Relaxed crystal structures

SrZnBi2 (I4/mmm), relaxed in PBEsol:
{"group": "I4/mmm", "cell": {"a": 4.555, "c": 21.887}, "sites": [["Sr", "4e", 0, 0, 0.1228], ["Zn", "4d", 0, 0.5, 0.25], ["Bi", "4c", 0, 0.5, 0], ["Bi", "4e", 0, 0, 0.3293]]}

WZnAl2 (P4/nmm), relaxed in PBEsol:
{"group": "P4/nmm", "origin": 2, "cell": {"a": 3.703, "c": 8.433}, "sites": [["Al", "2a", 0.75, 0.25, 0], ["Zn", "2b", 0.75, 0.25, 0.5], ["W", "2c", 0.25, 0.25, 0.2398], ["Al", "2c", 0.25, 0.25, 0.7287]]}
